Relaxed point defects in LiSrP (P63/mmc)

Each is one defect in a periodic cell, named by the atoms that it adds and removes. Nearby atoms may have rearranged, and its site needn't be the most stable one. Unless it was free, the lattice is the bulk crystal's, which may come from another functional.

P in place of one Li atom (Li31P33Sr32, charge +2), relaxed in r2SCAN+rVV10:
96
Lattice="2.181 11.333 -8.0065 2.181 11.333 8.0065 10.9052 -3.7777 -8.0065" pbc="T T T"
P 11.146 8.962 -13.928
Sr 8.691 7.546 -11.956
Sr 10.932 11.333 -11.913
Li 10.909 1.279 -10.2
Li 8.715 5.035 -10.026
P 10.905 6.304 -10.013
Li 6.531 8.818 -10.021
P 8.723 10.082 -10.01
Li 10.899 8.819 -9.934
P 13.088 10.082 -9.946
Li 13.089 12.613 -9.926
Sr 10.909 3.811 -8.097
Sr 6.566 11.332 -8.094
Sr 8.715 7.557 -8.013
Sr 10.903 11.347 -7.99
Sr 13.091 15.148 -8.009
P 10.911 -1.249 -6.324
P 6.582 1.246 -6.032
Li 8.712 2.449 -6.026
P 4.371 5.048 -6.028
P 8.754 4.98 -6.023
Li 6.537 6.299 -6.032
Li 10.901 6.275 -6.033
P 10.88 8.805 -6.024
P 2.184 8.866 -6.033
P 6.503 8.879 -6.023
Li 4.29 10.108 -6.033
Li 8.698 10.091 -6.035
Li 13.085 10.079 -5.982
P 8.647 12.621 -6.027
P 13.071 12.627 -6.025
Li 6.491 13.925 -6.029
Li 10.89 13.907 -6.041
P 10.939 16.454 -6.023
Li 13.166 17.674 -6.031
P 10.914 0.99 -5.919
P 4.131 12.745 -5.924
Sr 10.881 11.361 -4.082
Sr 6.554 3.772 -4.027
Sr 4.359 7.578 -4.029
Sr 8.703 7.552 -4.044
Sr 8.701 15.128 -4.015
Sr 13.092 15.158 -4.047
Sr 6.542 18.871 -4.012
Sr 10.91 3.818 -3.941
Sr 6.57 11.329 -3.948
Sr 2.189 11.368 -3.908
Sr 4.352 15.111 -3.901
Li 2.193 1.264 -2.189
Li 10.898 8.818 -2.193
P 13.087 10.081 -2.203
Li 4.366 5.047 -2.058
Li 6.549 1.28 -2.011
P 4.36 2.524 -2.02
P 8.731 2.533 -1.999
Li 8.712 5.038 -2.014
P 2.177 6.303 -2.022
P 6.548 6.307 -2.029
P 10.904 6.314 -2.022
Li 2.195 8.82 -2.014
Li 6.531 8.815 -2.014
P 4.369 10.083 -1.999
P 8.731 10.076 -2.023
Li 8.734 12.611 -2.01
P 6.55 13.858 -2.007
P 10.918 13.859 -2.026
Li 6.551 16.382 -1.967
P 4.364 17.645 -2.007
P 8.731 17.64 -2.008
Li 4.375 12.595 -1.914
Sr 2.143 3.764 -0.169
Sr 13.09 7.623 -0.164
Sr 10.959 11.317 -0.164
Sr 8.693 7.546 -0.088
Sr 6.519 3.799 -0.027
Sr 4.361 7.534 -0.026
Sr 2.185 11.334 0.016
Sr 6.573 11.329 -0.005
Sr 4.367 15.122 0.022
Sr 8.738 15.106 -0.014
Sr 6.542 18.91 -0.013
P 4.348 5.036 1.977
Li 2.212 6.224 1.983
Li 6.555 6.311 1.983
P 2.161 8.742 1.981
P 6.625 8.813 1.984
Li 4.397 10.044 1.963
Li 8.795 10.132 1.976
P 4.379 12.571 1.979
Li 6.566 13.846 1.966
Li 4.363 17.663 1.969
Sr 2.189 11.31 3.926
Sr 4.387 15.131 3.92
Sr 6.579 11.325 3.963
Li 2.196 8.825 6.003
P 4.367 10.093 5.984

One P vacancy (Li32P31Sr32, charge +2, atomic moments summing to 0.2 μB), relaxed in r2SCAN+rVV10:
95
Lattice="2.181 11.333 -8.0065 2.181 11.333 8.0065 10.9052 -3.7777 -8.0065" pbc="T T T"
P 10.916 8.816 -13.958
Li 13.087 10.069 -14
Li 10.898 1.256 -10.009
Li 8.733 5.049 -10.006
P 10.943 6.313 -10.006
Li 10.787 8.742 -10.005
Li 6.562 8.809 -10.008
P 8.761 10.091 -10.008
Li 13.087 12.711 -10.02
P 10.906 13.803 -10.01
Sr 6.555 3.784 -8.004
Sr 10.896 3.769 -8.003
Sr 8.709 7.543 -7.98
Sr 4.377 7.556 -8.004
Sr 6.537 11.323 -8.004
Sr 13.084 15.11 -7.993
Sr 10.778 11.402 -7.906
P 10.916 8.817 -6.06
P 13.086 12.574 -6.056
P 6.538 1.256 -6.02
Li 8.726 2.533 -6.035
P 4.366 5.036 -5.987
P 8.72 5.033 -6.003
Li 6.545 6.294 -5.992
Li 10.884 6.288 -5.969
P 2.18 8.805 -6.02
P 6.542 8.807 -6.003
Li 4.38 10.061 -6.037
Li 8.71 10.055 -5.968
Li 13.086 10.069 -6.018
P 4.35 12.594 -5.953
P 8.719 12.59 -5.99
Li 6.558 13.839 -6.042
Li 10.907 13.867 -5.973
P 10.902 16.365 -6.008
Li 13.066 17.62 -6.044
P 10.905 1.24 -5.948
Sr 8.597 0.066 -4.104
Sr 2.18 11.183 -4.103
Sr 4.49 15.177 -4.106
Sr 6.541 3.786 -4.003
Sr 10.903 3.781 -4.02
Sr 4.372 7.545 -4.003
Sr 8.713 7.545 -3.992
Sr 6.546 11.325 -4.018
Sr 10.906 11.327 -3.993
Sr 8.736 15.117 -4.005
Sr 13.078 15.104 -4.006
Sr 6.559 18.889 -4.006
Sr 10.892 18.875 -4.029
Li 2.178 1.248 -2
Li 6.519 1.266 -2.002
P 4.352 2.508 -2.001
Li 4.356 5.029 -2.001
Li 8.733 5.021 -2.001
P 2.171 6.287 -2.002
P 6.543 6.292 -2.001
P 10.91 6.29 -2.002
Li 2.179 8.784 -2
Li 6.537 8.824 -2
Li 10.898 8.806 -2.001
P 4.323 10.092 -2
P 8.724 10.075 -2.001
P 13.082 10.067 -2.001
Li 4.468 12.526 -1.992
Li 8.706 12.595 -2
P 6.501 13.872 -2.001
P 10.905 13.854 -2.001
Li 6.566 16.379 -2.001
P 4.363 17.577 -2.003
P 8.734 17.63 -2.002
Li 4.36 20.125 -2.002
P 6.549 21.398 -2.003
Sr 2.171 3.768 -0.01
Sr 6.543 3.785 -0.001
Sr 4.372 7.543 0
Sr 8.713 7.544 -0.012
Sr 6.548 11.323 0.016
Sr 10.907 11.327 -0.01
Sr 2.179 11.183 0.101
Sr 4.486 15.181 0.102
P 4.349 12.594 1.946
P 4.367 5.035 1.982
Li 2.181 6.308 1.969
Li 6.546 6.293 1.987
P 2.179 8.804 2.015
P 6.542 8.806 1.998
Li 4.379 10.061 2.03
Li 8.711 10.053 1.963
Li 6.557 13.84 2.033
Li 4.362 17.642 2.037
Sr 2.181 11.331 4.013
Sr 6.536 11.323 3.999
Sr 4.352 15.1 4.013
Sr 2.181 11.331 7.996

Li in place of one P atom (Li33P31Sr32, charge +4), relaxed in r2SCAN+rVV10:
96
Lattice="2.181 11.333 -8.0065 2.181 11.333 8.0065 10.9052 -3.7777 -8.0065" pbc="T T T"
P 10.993 8.858 -13.686
Li 13.073 10.057 -13.331
Li 10.696 8.687 -10.752
P 10.956 6.311 -10.101
P 8.768 10.1 -10.1
Li 8.737 5.04 -9.9
Li 6.559 8.81 -9.893
P 10.907 13.8 -9.935
Li 10.895 1.224 -9.772
Li 13.089 12.845 -9.543
Sr 10.938 3.802 -7.989
Sr 8.839 7.611 -8.021
Sr 6.586 11.339 -7.988
Sr 15.186 18.683 -8.024
Sr 12.971 7.342 -7.894
Sr 10.667 11.324 -7.895
Sr 13.106 15.251 -7.916
Li 11.066 -1.171 -7.438
Li 8.745 2.543 -6.183
Li 4.4 10.066 -6.186
P 13.083 12.558 -6.198
P 10.921 1.134 -6.061
Li 6.591 6.314 -6.132
Li 13.092 10.068 -6.118
P 4.268 12.656 -6.059
Li 10.902 13.86 -6.104
P 6.523 1.273 -5.985
P 8.748 5.023 -6.03
P 2.19 8.778 -5.985
P 6.551 8.828 -6.032
P 10.931 8.82 -5.975
Li 6.57 13.836 -5.976
P 6.585 16.386 -5.972
P 10.903 16.37 -6.009
P 4.387 5.042 -5.905
P 8.707 12.586 -5.947
Li 10.882 6.269 -5.804
Li 8.698 10.052 -5.809
Li 13.058 17.645 -5.713
Sr 8.572 0.265 -4.075
Sr 2.339 11.055 -4.077
Sr 4.555 15.218 -4.072
Sr 10.876 3.684 -3.983
Sr 6.599 3.824 -4.027
Sr 8.682 7.523 -3.986
Sr 4.437 7.566 -4.028
Sr 6.46 11.337 -3.989
Sr 10.95 11.355 -3.984
Sr 13.045 15.018 -3.968
Sr 8.779 15.128 -4.006
Sr 10.688 18.757 -4.016
Li 4.407 5.054 -2.208
Li 6.495 1.284 -2.051
Li 2.185 8.748 -2.051
Li 10.894 8.8 -2.076
Li 8.673 12.603 -2.132
P 4.354 2.518 -2.042
P 2.184 6.278 -2.04
P 6.568 6.301 -1.956
P 10.911 6.277 -2.041
P 8.717 10.076 -2.041
P 6.489 13.878 -2.011
Li 6.59 16.388 -2.032
P 4.365 17.556 -2.006
Li 8.745 5.025 -1.945
Li 6.551 8.825 -1.941
P 4.326 10.088 -1.93
P 13.069 10.057 -1.869
P 10.896 13.846 -1.943
P 8.733 17.625 -1.933
P 6.541 21.389 -1.94
Li 2.152 1.255 -1.771
Li 4.589 12.455 -1.577
Sr 2.468 3.933 -0.057
Sr 6.534 3.778 -0.022
Sr 4.365 7.535 -0.022
Sr 8.76 7.568 0.024
Sr 10.691 11.355 -0.019
Sr 8.709 15.108 0.003
Sr 6.541 18.862 0.003
Sr 6.673 11.274 0.089
Sr 4.598 15.232 0.148
P 4.34 12.593 1.826
Li 6.54 6.286 1.86
Li 4.375 10.054 1.908
Li 2.189 6.316 2.023
P 6.55 8.801 1.995
P 2.175 8.79 2.059
Li 6.56 13.842 2.124
Li 4.368 17.635 2.111
Li 8.73 10.032 2.285
Sr 4.412 7.581 4.001
Sr 2.229 11.349 4.024
Sr 6.451 11.328 4.04
Sr 4.304 15.071 4.046
Li 2.173 8.753 5.878

One Li vacancy (Li31P32Sr32, charge -1), relaxed in r2SCAN+rVV10:
95
Lattice="2.181 11.333 -8.0065 2.181 11.333 8.0065 10.9052 -3.7777 -8.0065" pbc="T T T"
Sr 13.083 7.672 -12.105
Li 10.903 1.265 -9.995
Li 8.717 5.038 -10.011
P 10.899 6.307 -10.022
Li 6.539 8.81 -10.01
Li 10.902 8.814 -10.026
P 8.729 10.066 -10.022
P 13.087 10.076 -9.992
Li 13.084 12.597 -10.022
Sr 10.907 3.796 -8.007
Sr 8.723 7.556 -8.012
Sr 13.084 7.554 -8.024
Sr 6.558 11.326 -8.008
Sr 10.902 11.334 -8.023
Sr 8.721 15.091 -8.011
Sr 13.079 15.111 -8.01
Sr 10.901 -3.663 -7.913
Sr 8.823 -0.059 -7.911
P 8.624 -2.575 -6.005
P 6.549 1.253 -6.005
P 10.901 1.37 -6.004
Li 8.724 2.55 -6.004
P 4.358 5.036 -6.005
P 8.711 5.058 -6.005
Li 6.538 6.295 -6.005
Li 10.903 6.306 -6.005
P 2.177 8.825 -6.005
P 6.554 8.795 -6.005
P 10.908 8.817 -6.005
Li 4.387 10.06 -6.005
Li 8.73 10.069 -6.006
Li 13.088 10.076 -6.005
P 4.455 12.535 -6.006
P 8.745 12.583 -6.006
P 13.09 12.592 -6.005
Li 6.567 13.832 -6.009
Li 10.911 13.838 -6.006
P 10.882 16.343 -6.005
Li 13.055 17.613 -6.005
Sr 8.821 -0.058 -4.097
Sr 4.256 15.05 -4.099
Sr 2.186 3.782 -3.991
Sr 6.534 3.781 -3.997
Sr 10.907 3.796 -4.002
Sr 4.36 7.549 -3.998
Sr 8.723 7.556 -3.997
Sr 13.084 7.554 -3.986
Sr 6.559 11.328 -4.002
Sr 10.901 11.334 -3.986
Sr 8.72 15.09 -3.999
Sr 13.079 15.111 -4
Sr 10.89 18.881 -4.01
Li 6.563 1.242 -2.055
Li 2.174 8.844 -2.058
Li 6.512 16.353 -2.054
Li 2.183 1.257 -1.986
P 4.364 2.509 -2.001
P 8.726 2.519 -2.011
Li 8.717 5.038 -1.998
P 2.172 6.306 -2.003
P 6.525 6.288 -1.998
P 10.899 6.307 -1.987
Li 6.539 8.811 -1.998
Li 10.902 8.815 -1.982
P 4.361 10.078 -2.012
P 8.729 10.066 -1.987
P 13.087 10.076 -2.017
Li 4.364 12.59 -2.013
P 6.546 13.842 -2
P 10.907 13.852 -1.991
P 4.354 17.638 -2.001
P 8.706 17.62 -2.005
P 6.542 21.411 -1.991
Li 4.33 5.02 -1.947
Li 8.745 12.574 -1.944
Li 4.355 20.176 -1.947
Sr 8.709 7.548 0.007
Sr 4.341 7.564 -0.005
Sr 6.538 11.329 -0.003
Sr 4.366 15.115 -0.012
Sr 8.717 15.114 -0.005
Sr 6.54 18.882 -0.006
Sr 2.073 3.718 0.096
P 4.338 5.024 2.001
Li 2.175 6.328 2.003
Li 6.52 6.284 2.001
P 2.182 8.839 2.002
P 6.507 8.81 2.001
Li 4.352 10.088 2.001
Li 8.693 10.058 2.001
P 4.362 12.598 2.001
Li 6.546 13.851 2
Li 4.361 17.634 2.002
Sr 4.342 7.564 4.008
Sr 6.538 11.33 4.007
